Relaxed point defects in BiSb3Te6 (R3m)

Each is one defect in a periodic cell, named by the atoms that it adds and removes. Nearby atoms may have rearranged, and its site needn't be the most stable one. Unless it was free, the lattice is the bulk crystal's, which may come from another functional.

One Te vacancy (Bi7Sb21Te41, charge +2), relaxed in r2SCAN+rVV10:
69
Lattice="-8.6208 -7.4658 0 2.1552 -11.1987 0 0 -2.4886 20.7558" pbc="T T T"
Bi -2.21 -11.201 0.134
Bi -8.59 -7.537 0.119
Bi 0.038 -7.426 0.106
Te -6.455 -13.671 1.788
Te -2.162 -13.72 1.783
Te 0.005 -9.953 1.829
Te -4.36 -9.937 1.812
Te -6.451 -6.223 1.789
Te -2.171 -6.208 1.772
Te -0.023 -2.527 1.803
Te -6.443 -16.171 4.706
Te -4.29 -12.45 4.701
Te 0.013 -12.443 4.712
Te -6.459 -8.712 4.709
Te -2.135 -8.715 4.695
Te -4.29 -4.982 4.708
Te 0.017 -4.981 4.706
Sb -6.468 -18.649 6.396
Sb -4.301 -14.911 6.392
Sb -6.476 -11.19 6.404
Sb -2.148 -11.186 6.392
Sb -0.002 -7.466 6.386
Sb -4.319 -7.449 6.404
Sb -2.154 -3.727 6.406
Te 0 -2.486 8.346
Te -4.308 -17.427 8.356
Te -6.466 -13.687 8.354
Te -2.153 -13.687 8.355
Te -4.309 -9.95 8.364
Te -0.005 -9.95 8.361
Te -2.166 -6.218 8.355
Sb -6.474 -16.177 10.335
Sb -4.324 -12.459 10.31
Sb -0.003 -12.453 10.325
Sb -6.458 -8.733 10.328
Sb -2.148 -8.724 10.33
Sb -4.321 -4.982 10.318
Sb 0.005 -4.985 10.304
Te -6.484 -18.666 12.01
Te -4.359 -14.913 12.032
Te -6.487 -11.232 12.021
Te -2.172 -11.192 12.01
Te -4.337 -7.466 12.016
Te 0.006 -7.436 12.026
Te -2.171 -3.73 12.007
Te -2.162 -13.676 14.95
Te -4.312 -17.467 14.978
Te -4.245 -9.962 14.974
Te 0.047 -9.928 14.953
Te -2.166 -6.179 15.007
Te 0.03 -2.53 14.956
Sb 0.023 -12.435 16.507
Sb -6.421 -8.77 16.627
Sb -2.117 -8.646 16.649
Sb -6.417 -16.357 16.748
Sb -2.209 -16.189 16.654
Sb -4.152 -12.346 16.723
Sb -0.157 -4.891 16.813
Te -6.487 -18.593 18.532
Te -2.207 -11.276 18.53
Te 0.047 -14.919 18.563
Te -4.313 -7.473 18.645
Te -4.268 -14.937 18.712
Te -6.478 -11.16 18.685
Te -0.019 -7.485 18.692
Bi -4.262 -17.409 20.73
Bi -6.457 -13.696 20.73
Bi -4.349 -9.951 20.742
Bi -2.15 -6.273 20.716

One Te vacancy (Bi7Sb21Te41, charge -2), relaxed in r2SCAN+rVV10:
69
Lattice="-8.6208 -7.4658 0 2.1552 -11.1987 0 0 -2.4886 20.7558" pbc="T T T"
Te -6.479 -13.687 1.722
Te -2.158 -13.698 1.745
Te -0.036 -9.962 1.737
Te -4.317 -9.943 1.74
Te -6.474 -6.229 1.745
Te -2.17 -6.226 1.749
Te -0.002 -2.483 1.745
Te -6.5 -16.215 4.632
Te -4.29 -12.44 4.628
Te 0.022 -4.992 4.711
Te -0.003 -12.451 4.779
Te -6.422 -8.753 4.823
Te -2.184 -8.688 4.789
Te -4.28 -5 4.786
Sb -4.559 -14.813 6.27
Sb -6.487 -11.304 6.294
Sb -2.104 -11.044 6.423
Sb -6.492 -18.761 6.523
Sb -4.234 -7.516 6.513
Sb 0.752 -7.075 6.532
Sb -2.337 -3.723 6.56
Te -4.354 -17.383 8.433
Te -2.268 -13.698 8.372
Te -4.307 -9.994 8.433
Te -0.017 -9.913 8.358
Te -2.065 -6.224 8.404
Te 0.03 -2.509 8.361
Sb -5.003 -12.865 10.24
Sb -4.148 -5.007 10.194
Sb -0.075 -12.365 10.259
Sb -6.489 -8.607 10.265
Sb -2.235 -8.861 10.373
Sb -6.416 -15.96 10.454
Sb 0.149 -5.059 10.541
Te -6.531 -18.612 11.944
Te -2.157 -11.229 11.996
Te -4.324 -7.466 12.007
Te -2.169 -3.725 11.986
Te -4.294 -14.923 12.082
Te -6.447 -11.185 12.121
Te -0.02 -7.458 12.152
Te -4.298 -17.434 14.969
Te -6.446 -13.695 14.976
Te -2.123 -13.688 14.974
Te 0.015 -9.972 14.965
Te -4.267 -9.948 14.97
Te -2.142 -6.219 14.964
Te 0.018 -2.489 14.962
Sb 0.009 -4.972 16.649
Sb -6.477 -16.177 16.652
Sb -2.159 -16.181 16.652
Sb -4.296 -12.44 16.653
Sb 0.009 -12.438 16.668
Sb -6.45 -8.715 16.658
Sb -2.132 -8.7 16.652
Te -6.461 -18.664 18.635
Te -4.31 -14.932 18.628
Te -0.002 -14.935 18.637
Te -6.468 -11.192 18.637
Te -2.154 -11.199 18.631
Te -4.307 -7.463 18.636
Te 0.002 -7.464 18.638
Bi -4.306 -17.435 20.718
Bi -6.446 -13.698 20.716
Bi -2.165 -13.712 20.718
Bi -4.304 -9.967 20.713
Bi -0.007 -9.968 20.714
Bi -2.14 -6.235 20.724
Bi -0.006 -2.499 20.718

One Te vacancy (Bi7Sb21Te41, charge -1, atomic moments summing to 0.5 μB), relaxed in r2SCAN+rVV10:
69
Lattice="-8.6208 -7.4658 0 2.1552 -11.1987 0 0 -2.4886 20.7558" pbc="T T T"
Te -6.489 -13.704 1.723
Te -4.344 -9.974 1.74
Te -0.043 -9.973 1.738
Te -0.018 -2.509 1.749
Te -2.171 -13.719 1.758
Te -2.175 -6.254 1.753
Te -6.493 -6.242 1.759
Te -4.319 -12.435 4.649
Te -6.528 -16.21 4.672
Te 0.073 -5.002 4.739
Te -0.007 -12.456 4.761
Te -6.464 -8.721 4.791
Te -2.184 -8.7 4.779
Te -4.26 -5.001 4.758
Sb -6.441 -11.182 6.288
Sb -4.667 -14.765 6.375
Sb -2.152 -11.055 6.411
Sb -4.196 -7.441 6.439
Sb -6.506 -18.741 6.516
Sb -2.273 -3.734 6.452
Sb 0.825 -7.072 6.617
Te -4.35 -17.379 8.439
Te -2.216 -13.714 8.367
Te -4.322 -9.97 8.434
Te -0.018 -9.92 8.362
Te -2.101 -6.243 8.4
Te 0.015 -2.497 8.383
Sb -0.004 -12.374 10.133
Sb -4.201 -5.01 10.214
Sb -6.369 -15.966 10.341
Sb -2.206 -8.722 10.331
Sb -6.481 -8.617 10.291
Sb -4.477 -12.571 10.375
Sb 0.089 -5.055 10.557
Te -6.542 -18.529 11.911
Te -2.291 -11.288 11.917
Te -4.328 -7.469 12.011
Te -2.083 -3.771 11.972
Te -4.273 -14.958 12.087
Te -6.47 -11.185 12.127
Te -0.034 -7.517 12.129
Te -4.307 -17.445 14.97
Te -6.466 -13.716 14.967
Te -2.133 -13.71 14.969
Te -4.293 -9.964 14.98
Te -0.023 -9.998 14.97
Te -2.155 -6.241 14.97
Te 0.007 -2.476 14.955
Sb -0.008 -4.986 16.649
Sb -6.475 -16.184 16.657
Sb -2.158 -16.194 16.659
Sb 0 -12.458 16.668
Sb -4.313 -12.447 16.662
Sb -6.469 -8.71 16.666
Sb -2.158 -8.716 16.669
Te -6.474 -18.682 18.649
Te -4.329 -14.954 18.631
Te -6.483 -11.21 18.644
Te -2.179 -11.221 18.641
Te -0.013 -7.475 18.634
Te -0.016 -14.958 18.655
Te -4.323 -7.479 18.653
Bi -4.311 -17.448 20.727
Bi -6.465 -13.708 20.718
Bi -2.172 -13.728 20.734
Bi -4.316 -9.983 20.728
Bi -0.018 -9.973 20.719
Bi -2.15 -6.254 20.734
Bi -0.014 -2.514 20.727

One Bi vacancy (Bi6Sb21Te42, charge -3), relaxed in r2SCAN+rVV10:
69
Lattice="-8.6208 -7.4658 0 2.1552 -11.1987 0 0 -2.4886 20.7558" pbc="T T T"
Bi -4.302 -15.042 0.022
Bi -6.548 -11.16 0.046
Bi -2.066 -11.168 0.038
Bi 0.015 -7.59 0.028
Bi -4.406 -7.424 0.02
Bi -2.054 -3.686 0.012
Te -6.464 -13.713 1.746
Te -2.135 -13.674 1.749
Te 0.053 -10.002 1.729
Te -6.56 -6.257 1.685
Te -2.175 -6.226 1.713
Te 0 -2.38 1.675
Te -4.34 -9.949 1.755
Te -6.447 -16.181 4.681
Te -4.298 -12.446 4.683
Te 0.021 -12.444 4.676
Te -6.457 -8.71 4.671
Te -2.139 -8.708 4.652
Te -4.303 -4.972 4.661
Te 0.003 -4.982 4.656
Sb -0.002 -7.439 6.349
Sb -6.467 -18.651 6.389
Sb -4.31 -14.922 6.386
Sb -6.484 -11.189 6.373
Sb -2.146 -11.186 6.363
Sb -4.299 -7.464 6.354
Sb -2.181 -3.735 6.36
Te -4.307 -17.415 8.36
Te -6.469 -13.684 8.353
Te -2.161 -13.679 8.353
Te -0.003 -9.956 8.364
Te -4.321 -9.946 8.353
Te -2.163 -6.221 8.363
Te -0.001 -2.489 8.359
Sb -6.455 -16.185 10.331
Sb -4.317 -12.451 10.34
Sb 0.005 -12.434 10.338
Sb -6.471 -8.73 10.321
Sb -2.164 -8.714 10.341
Sb -4.304 -4.983 10.333
Sb -0.01 -4.983 10.335
Te -6.491 -18.656 12.034
Te -4.328 -14.919 12.044
Te -6.488 -11.185 12.036
Te -2.174 -11.198 12.038
Te -4.333 -7.459 12.033
Te -0.014 -7.462 12.029
Te -2.165 -3.727 12.036
Te -4.303 -17.427 14.999
Te -6.443 -13.671 15.018
Te -2.126 -13.693 15.014
Te -4.284 -9.95 14.999
Te 0.018 -9.961 15.002
Te -2.133 -6.232 15.002
Te 0.005 -2.486 14.997
Sb -0.027 -12.446 16.688
Sb -6.445 -8.68 16.673
Sb -2.14 -8.71 16.668
Sb 0.026 -4.991 16.678
Sb -6.399 -16.287 16.781
Sb -2.074 -16.071 16.785
Sb -4.439 -12.417 16.807
Te -6.446 -18.695 18.639
Te -4.311 -14.922 18.635
Te 0.025 -14.898 18.636
Te -6.525 -11.178 18.633
Te -2.157 -11.187 18.661
Te -4.309 -7.467 18.651
Te 0.002 -7.463 18.652

One Sb vacancy (Bi7Sb20Te42, charge -3), relaxed in r2SCAN+rVV10:
69
Lattice="-8.6208 -7.4658 0 2.1552 -11.1987 0 0 -2.4886 20.7558" pbc="T T T"
Te -6.465 -13.692 1.729
Te -2.166 -13.695 1.717
Te -4.32 -9.956 1.738
Te -0.022 -9.958 1.731
Te -6.493 -6.219 1.734
Te -2.171 -6.212 1.743
Te -0.018 -2.486 1.716
Te -6.441 -16.188 4.706
Te -4.298 -12.452 4.706
Te 0.023 -12.455 4.702
Te -6.446 -8.714 4.706
Te -2.133 -8.716 4.709
Te -4.291 -4.978 4.705
Te 0.019 -4.985 4.707
Sb -6.47 -18.656 6.412
Sb -4.314 -14.943 6.406
Sb -6.457 -11.194 6.406
Sb -2.157 -11.194 6.409
Sb -4.305 -7.462 6.399
Sb 0.006 -7.449 6.418
Sb -2.151 -3.723 6.405
Te -4.305 -17.416 8.383
Te -6.469 -13.688 8.384
Te -2.152 -13.694 8.394
Te -4.303 -9.956 8.384
Te -0.001 -9.962 8.381
Te -2.146 -6.228 8.394
Te 0.005 -2.491 8.396
Sb -6.463 -16.189 10.357
Sb 0 -12.454 10.365
Sb -4.29 -12.445 10.376
Sb -6.459 -8.735 10.388
Sb -2.165 -8.713 10.381
Sb -4.313 -4.993 10.379
Sb 0.017 -4.988 10.37
Te -6.479 -18.654 12.07
Te -4.333 -14.935 12.072
Te -6.469 -11.182 12.082
Te -2.174 -11.21 12.073
Te -4.312 -7.472 12.09
Te -0.002 -7.472 12.075
Te -2.167 -3.731 12.066
Te -4.294 -17.411 15.009
Te -6.469 -13.699 15.043
Te -2.195 -13.723 14.999
Te -4.28 -9.956 15.022
Te 0.024 -9.966 15.047
Te -2.093 -6.234 14.989
Te -0.001 -2.431 14.991
Sb -2.225 -16.218 16.632
Sb -4.407 -12.486 16.644
Sb -0.011 -12.345 16.64
Sb -2.063 -8.765 16.634
Sb -6.455 -8.597 16.615
Sb 0.087 -5.001 16.617
Te -6.48 -18.624 18.646
Te -4.341 -14.963 18.635
Te -4.321 -7.477 18.649
Te 0.055 -7.478 18.646
Te -0.007 -14.937 18.674
Te -6.463 -11.201 18.659
Te -2.155 -11.184 18.655
Bi -2.212 -13.778 20.626
Bi 2.1 -13.611 20.62
Bi -2.055 -6.245 20.609
Bi -4.289 -17.432 20.687
Bi -6.479 -13.688 20.705
Bi -4.316 -9.965 20.74
Bi -0.004 -9.978 20.709

One interstitial Te atom (Bi7Sb21Te43, charge -2), loosely relaxed in r2SCAN+rVV10:
71
Lattice="-8.6208 -7.4658 0 2.1552 -11.1987 0 0 -2.4886 20.7558" pbc="T T T"
Te -4.26 -9.941 1.44
Te -6.505 -13.728 1.503
Te 0.084 -10.021 1.551
Te -6.405 -6.227 1.573
Te -8.202 -9.802 1.761
Te -2.108 -6.661 1.767
Te -2.821 -13.308 2.332
Bi -2.245 -3.675 2.309
Te -6.492 -16.13 4.746
Te -0.043 -12.371 4.82
Te -2.193 -8.759 4.797
Te -6.448 -8.66 4.806
Te -4.374 -4.968 4.811
Te -0.006 -4.948 4.799
Te -4.49 -12.307 4.872
Sb -6.473 -18.593 6.474
Sb -4.417 -14.857 6.503
Sb -2.243 -11.134 6.54
Sb -0.062 -7.461 6.472
Sb -4.354 -7.444 6.503
Sb -2.216 -3.687 6.524
Sb -6.557 -11.107 6.561
Te -4.364 -17.385 8.416
Te -0.053 -9.921 8.435
Te -2.182 -6.189 8.435
Te -2.215 -13.688 8.46
Te -6.538 -13.644 8.454
Te -4.379 -9.906 8.478
Te -0.093 -2.404 8.472
Sb -2.192 -16.153 10.408
Sb -6.511 -16.141 10.405
Sb -4.353 -12.418 10.438
Sb -0.04 -12.43 10.41
Sb -6.537 -8.68 10.436
Sb -2.201 -8.684 10.417
Sb -0.07 -4.95 10.391
Te -6.549 -18.606 12.116
Te -4.363 -14.909 12.09
Te -6.543 -11.173 12.094
Te -2.208 -11.156 12.107
Te -4.366 -7.449 12.099
Te -0.038 -7.395 12.07
Te -2.264 -3.712 12.107
Te 0.07 -9.784 14.713
Te -0.113 -2.572 14.652
Te -4.332 -17.394 14.838
Te -6.407 -13.694 14.829
Te -2.162 -13.675 14.811
Te -4.277 -10.027 14.792
Te -2.169 -6.266 14.813
Sb -2.163 -16.204 16.443
Sb 0.079 -12.442 16.421
Sb -6.433 -8.72 16.399
Sb -0.024 -4.93 16.42
Sb -4.295 -12.483 16.531
Sb -2.135 -8.797 16.503
Sb -6.604 -16.109 16.617
Te -4.458 -7.628 18.149
Te 0.113 -14.702 18.194
Te -6.449 -11.204 18.437
Te -6.396 -18.648 18.504
Te -4.28 -14.953 18.492
Te -2.134 -11.283 18.457
Te -0.102 -7.438 18.46
Te -2.912 -5.824 20.336
Bi -6.439 -13.749 20.488
Bi -8.537 -9.972 20.525
Bi -4.219 -9.977 20.494
Bi 0.041 -9.996 20.473
Bi -3.959 -17.382 20.72
Bi -2.008 -14.025 20.706

One interstitial Te atom (Bi7Sb21Te43, charge -1, atomic moments summing to 0.6 μB), loosely relaxed in r2SCAN+rVV10:
71
Lattice="-8.6208 -7.4658 0 2.1552 -11.1987 0 0 -2.4886 20.7558" pbc="T T T"
Te -6.493 -13.729 1.512
Te -4.272 -9.947 1.463
Te 0.066 -10.017 1.554
Te -6.41 -6.209 1.576
Te -8.209 -9.775 1.753
Te -2.122 -6.674 1.77
Te -2.763 -13.315 2.258
Bi -2.231 -3.687 2.251
Te -6.488 -16.139 4.753
Te -0.04 -12.38 4.817
Te -2.184 -8.758 4.807
Te -6.438 -8.663 4.809
Te -4.363 -4.959 4.817
Te -0.011 -4.946 4.801
Te -4.47 -12.321 4.861
Sb -6.478 -18.597 6.471
Sb -4.413 -14.857 6.505
Sb -6.546 -11.114 6.549
Sb -2.236 -11.139 6.547
Sb -0.057 -7.458 6.477
Sb -4.343 -7.44 6.506
Sb -2.213 -3.681 6.523
Te -4.359 -17.389 8.423
Te -0.049 -9.926 8.435
Te -2.173 -6.184 8.441
Te -2.214 -13.684 8.463
Te -6.533 -13.645 8.459
Te -4.371 -9.909 8.478
Te -0.083 -2.417 8.481
Sb -6.508 -16.14 10.401
Sb -2.193 -16.149 10.398
Sb -4.354 -12.414 10.435
Sb -0.037 -12.432 10.407
Sb -6.531 -8.675 10.427
Sb -2.198 -8.681 10.411
Sb -0.061 -4.95 10.398
Te -6.543 -18.608 12.108
Te -4.363 -14.912 12.086
Te -6.534 -11.167 12.098
Te -2.209 -11.157 12.099
Te -4.359 -7.44 12.085
Te -0.036 -7.41 12.078
Te -2.256 -3.709 12.105
Te 0.051 -9.838 14.732
Te -0.093 -2.563 14.687
Te -4.329 -17.406 14.833
Te -6.424 -13.694 14.828
Te -2.159 -13.682 14.82
Te -4.277 -10.013 14.802
Te -2.158 -6.266 14.844
Sb -2.178 -16.2 16.447
Sb 0.063 -12.422 16.435
Sb -6.464 -8.733 16.383
Sb -4.3 -12.479 16.524
Sb -2.145 -8.783 16.519
Sb -0.029 -4.952 16.468
Sb -6.581 -16.103 16.606
Te -4.475 -7.631 18.193
Te 0.081 -14.707 18.264
Te -6.449 -11.201 18.45
Te -0.067 -7.453 18.447
Te -6.405 -18.643 18.502
Te -4.297 -14.951 18.48
Te -2.138 -11.287 18.475
Te -2.822 -5.911 20.211
Bi -6.465 -13.737 20.48
Bi -8.536 -9.951 20.521
Bi -4.238 -9.977 20.495
Bi 0.036 -10.009 20.486
Bi -4.04 -17.36 20.709
Bi -2.081 -13.904 20.683

One interstitial Bi atom (Bi8Sb21Te42, charge +3), relaxed in r2SCAN+rVV10:
71
Lattice="-8.6208 -7.4658 0 2.1552 -11.1987 0 0 -2.4886 20.7558" pbc="T T T"
Te -2.232 -13.629 1.55
Te -2.182 -6.294 1.534
Te 0.062 -2.468 1.541
Te -6.457 -13.707 1.675
Te -4.337 -9.96 1.658
Te -0.01 -9.925 1.686
Te -6.518 -6.226 1.692
Bi -2.148 -3.74 3.224
Te -6.451 -16.177 4.799
Te -4.318 -12.423 4.783
Te -6.42 -8.703 4.767
Te -2.149 -8.736 4.78
Te 0.013 -12.365 4.909
Te -4.382 -5.001 4.909
Te 0.108 -5.039 4.894
Sb -6.344 -18.612 6.509
Sb -4.415 -14.837 6.531
Sb -2.25 -11.179 6.514
Sb -6.411 -11.125 6.502
Sb -0.029 -7.577 6.511
Sb -4.28 -7.531 6.505
Sb -2.168 -3.708 6.803
Te -4.302 -17.416 8.446
Te -4.308 -9.942 8.438
Te -6.486 -13.665 8.458
Te -2.18 -13.675 8.485
Te -0.008 -9.971 8.463
Te -2.15 -6.238 8.483
Te 0.018 -2.476 8.485
Sb -6.459 -16.19 10.362
Sb 0.01 -12.458 10.446
Sb -4.307 -4.998 10.446
Sb -0.018 -4.974 10.443
Sb -4.36 -12.462 10.488
Sb -2.115 -8.754 10.464
Sb -6.458 -8.674 10.486
Te -6.459 -18.643 12.124
Te -4.338 -14.929 12.118
Te -2.166 -11.215 12.146
Te -4.307 -7.463 12.144
Te -0.005 -7.472 12.101
Te -2.204 -3.729 12.135
Te -6.506 -11.182 12.154
Te -4.275 -17.442 14.88
Te -6.446 -13.687 14.912
Te -2.16 -13.677 14.931
Te -4.31 -9.983 14.912
Te 0.01 -9.936 14.889
Te -2.123 -6.228 14.891
Te -0.019 -2.489 14.879
Sb -6.413 -16.166 16.537
Sb -6.481 -8.761 16.527
Sb -2.14 -16.185 16.579
Sb -0.042 -12.4 16.552
Sb -2.159 -8.697 16.573
Sb -0.009 -4.97 16.572
Sb -4.316 -12.445 16.655
Te -0.015 -14.905 18.535
Te -4.34 -7.481 18.533
Te 0.02 -7.477 18.53
Te -6.473 -18.663 18.576
Te -4.291 -14.951 18.568
Te -6.501 -11.206 18.572
Te -2.157 -11.164 18.563
Bi -2.155 -6.243 20.322
Bi -4.363 -17.497 20.624
Bi -6.379 -13.786 20.598
Bi -2.128 -13.578 20.617
Bi 2.117 -13.618 20.621
Bi -4.441 -10.011 20.618
Bi 0.083 -9.98 20.62

One interstitial Sb atom (Bi7Sb22Te42, charge +3), relaxed in r2SCAN+rVV10:
71
Lattice="-8.6208 -7.4658 0 2.1552 -11.1987 0 0 -2.4886 20.7558" pbc="T T T"
Te -2.202 -13.646 1.582
Te -2.179 -6.253 1.558
Te 0.035 -2.484 1.566
Te -6.456 -13.706 1.702
Te -4.339 -9.962 1.681
Te -0.016 -9.924 1.704
Te -6.517 -6.23 1.707
Sb -2.146 -3.736 3.217
Te -6.446 -16.169 4.785
Te -4.329 -12.425 4.769
Te -6.419 -8.699 4.753
Te -2.145 -8.73 4.761
Te 0.011 -12.416 4.89
Te -4.336 -4.975 4.886
Te 0.058 -5.009 4.875
Sb -6.344 -18.611 6.499
Sb -4.412 -14.837 6.527
Sb -2.249 -11.179 6.499
Sb -6.414 -11.121 6.493
Sb -0.028 -7.572 6.505
Sb -4.275 -7.527 6.493
Sb -2.169 -3.71 6.79
Te -4.306 -17.423 8.434
Te -6.48 -13.661 8.445
Te -0.012 -9.968 8.45
Te -4.307 -9.941 8.42
Te -2.186 -13.669 8.484
Te -2.148 -6.246 8.484
Te 0.021 -2.471 8.485
Sb -6.459 -16.186 10.353
Sb 0.005 -12.459 10.441
Sb -4.306 -5.001 10.437
Sb -0.014 -4.977 10.435
Sb -4.354 -12.463 10.484
Sb -6.464 -8.674 10.487
Sb -2.116 -8.749 10.461
Te -6.468 -18.636 12.119
Te -4.335 -14.932 12.107
Te -6.505 -11.179 12.147
Te -2.167 -11.214 12.141
Te -4.303 -7.463 12.143
Te -0.002 -7.479 12.09
Te -2.206 -3.733 12.123
Te -4.275 -17.444 14.875
Te -6.442 -13.688 14.918
Te -2.159 -13.679 14.933
Te -4.31 -9.988 14.911
Te 0.012 -9.937 14.887
Te -2.122 -6.226 14.898
Te -0.018 -2.494 14.878
Sb -6.413 -16.169 16.538
Sb -6.478 -8.759 16.526
Sb -2.141 -16.187 16.584
Sb -0.039 -12.403 16.553
Sb -2.161 -8.699 16.577
Sb -0.006 -4.971 16.578
Sb -4.316 -12.448 16.663
Te -0.019 -14.897 18.534
Te -4.35 -7.482 18.539
Te 0.024 -7.482 18.532
Te -6.472 -18.664 18.589
Te -4.294 -14.958 18.578
Te -6.495 -11.203 18.588
Te -2.155 -11.171 18.572
Bi -2.156 -6.241 20.326
Bi -4.364 -17.494 20.644
Bi -6.379 -13.786 20.611
Bi -2.135 -13.587 20.632
Bi 2.116 -13.618 20.635
Bi -4.433 -10.011 20.633
Bi 0.081 -9.982 20.634

Te in place of one Bi atom (Bi15Sb48Te97, charge +1), relaxed in r2SCAN+rVV10:
160
Lattice="-17.2415 0 0 -8.6208 -14.9316 0 -8.6208 4.9772 20.7558" pbc="T T T"
Te -23.778 -13.733 1.697
Te -19.395 -13.688 1.746
Te -15.071 -13.687 1.748
Te -10.688 -13.741 1.685
Te -21.55 -9.969 1.746
Te -17.237 -9.957 1.744
Te -12.926 -9.967 1.745
Te -8.617 -9.954 1.737
Te -19.385 -6.219 1.746
Te -15.088 -6.219 1.745
Te -10.775 -6.225 1.745
Te -6.461 -6.227 1.745
Te -12.92 -2.496 1.736
Te -8.617 -2.489 1.746
Te -4.311 -2.498 1.736
Te -17.24 -2.395 1.688
Te -21.583 -12.456 4.703
Te -12.907 -12.455 4.707
Te -25.865 -12.438 4.732
Te -17.247 -12.442 4.72
Te -23.714 -8.706 4.726
Te -19.406 -8.707 4.719
Te -15.089 -8.705 4.72
Te -10.779 -8.707 4.726
Te -21.558 -4.973 4.725
Te -12.934 -4.972 4.727
Te -8.626 -4.974 4.725
Te -17.245 -4.942 4.706
Te -19.402 -1.243 4.733
Te -15.087 -1.243 4.733
Te -10.781 -1.243 4.726
Te -6.47 -1.243 4.725
Sb -23.71 -11.195 6.415
Sb -19.402 -11.198 6.401
Sb -15.084 -11.198 6.401
Sb -10.773 -11.196 6.416
Sb -21.556 -7.462 6.413
Sb -17.244 -7.46 6.4
Sb -12.931 -7.462 6.413
Sb -8.622 -7.461 6.415
Sb -19.401 -3.728 6.416
Sb -15.085 -3.728 6.417
Sb -10.776 -3.731 6.415
Sb -6.469 -3.731 6.414
Sb -17.242 0.003 6.421
Sb -12.933 0 6.416
Sb -8.622 0 6.413
Sb -4.311 -0.001 6.415
Te -25.862 -9.955 8.383
Te -21.55 -9.955 8.377
Te -17.239 -9.952 8.358
Te -12.932 -9.956 8.377
Te -23.707 -6.221 8.381
Te -19.395 -6.222 8.377
Te -15.089 -6.221 8.377
Te -10.777 -6.221 8.381
Te -21.553 -2.489 8.383
Te -17.242 -2.488 8.386
Te -12.932 -2.488 8.383
Te -8.621 -2.488 8.381
Te -19.397 1.244 8.385
Te -15.086 1.245 8.386
Te -10.776 1.247 8.378
Te -6.466 1.247 8.377
Sb -25.863 -12.443 10.345
Sb -21.552 -12.445 10.342
Sb -17.242 -12.448 10.344
Sb -12.932 -12.445 10.342
Sb -23.708 -8.711 10.343
Sb -19.399 -8.711 10.343
Sb -15.083 -8.71 10.343
Sb -10.776 -8.71 10.344
Sb -21.554 -4.981 10.344
Sb -17.241 -4.98 10.342
Sb -12.93 -4.98 10.344
Sb -8.622 -4.98 10.345
Sb -19.4 -1.248 10.344
Sb -15.085 -1.248 10.345
Sb -10.776 -1.247 10.343
Sb -6.467 -1.247 10.343
Te -28.019 -11.199 12.036
Te -23.705 -11.199 12.036
Te -19.392 -11.199 12.034
Te -15.089 -11.198 12.033
Te -25.861 -7.467 12.037
Te -21.55 -7.47 12.038
Te -17.24 -7.472 12.032
Te -12.931 -7.468 12.038
Te -23.706 -3.734 12.036
Te -19.397 -3.737 12.036
Te -15.085 -3.737 12.036
Te -10.774 -3.734 12.037
Te -21.554 -0.001 12.036
Te -17.242 -0.002 12.042
Te -12.928 -0.001 12.036
Te -8.621 -0.001 12.038
Te -30.176 -9.953 14.995
Te -25.866 -9.956 14.998
Te -21.558 -9.956 14.994
Te -17.245 -9.955 14.988
Te -28.019 -6.22 14.994
Te -23.712 -6.221 14.995
Te -19.402 -6.221 14.994
Te -15.089 -6.219 14.995
Te -25.865 -2.49 14.995
Te -21.552 -2.486 14.998
Te -17.244 -2.5 15.006
Te -12.938 -2.486 14.999
Te -23.71 1.246 14.997
Te -15.084 1.247 15.005
Te -10.779 1.243 14.995
Te -19.409 1.252 15.008
Sb -28.011 -8.701 16.684
Sb -23.709 -8.702 16.683
Sb -19.402 -8.708 16.665
Sb -15.079 -8.704 16.667
Sb -25.86 -4.976 16.683
Sb -21.559 -4.977 16.682
Sb -17.241 -4.98 16.679
Sb -12.919 -4.976 16.683
Sb -23.709 -1.252 16.683
Sb -10.768 -1.251 16.684
Sb -19.4 -1.248 16.689
Sb -15.077 -1.248 16.69
Sb -21.551 2.492 16.679
Sb -17.237 2.498 16.69
Sb -12.925 2.49 16.678
Sb -8.619 2.483 16.668
Te -30.17 -7.466 18.646
Te -25.862 -7.468 18.649
Te -21.553 -7.468 18.645
Te -28.016 -3.736 18.649
Te -23.707 -3.736 18.649
Te -25.861 -0.005 18.646
Te -17.24 -0.002 18.647
Te -17.242 -7.49 18.674
Te -19.401 -3.737 18.654
Te -15.083 -3.738 18.654
Te -21.553 -0.004 18.655
Te -12.927 -0.005 18.654
Te -23.725 3.744 18.678
Te -19.395 3.735 18.655
Te -15.085 3.733 18.654
Te -10.765 3.738 18.672
Te -17.238 -9.962 20.646
Bi -25.856 -9.956 20.735
Bi -28.013 -6.225 20.728
Bi -23.707 -6.226 20.728
Bi -19.393 -6.21 20.711
Bi -15.088 -6.212 20.715
Bi -25.86 -2.496 20.728
Bi -21.553 -2.495 20.735
Bi -17.241 -2.485 20.732
Bi -12.927 -2.497 20.735
Bi -23.689 1.235 20.712
Bi -19.385 1.236 20.732
Bi -15.092 1.234 20.733
Bi -10.789 1.231 20.714
Bi -21.535 4.967 20.719
Bi -12.941 4.963 20.717
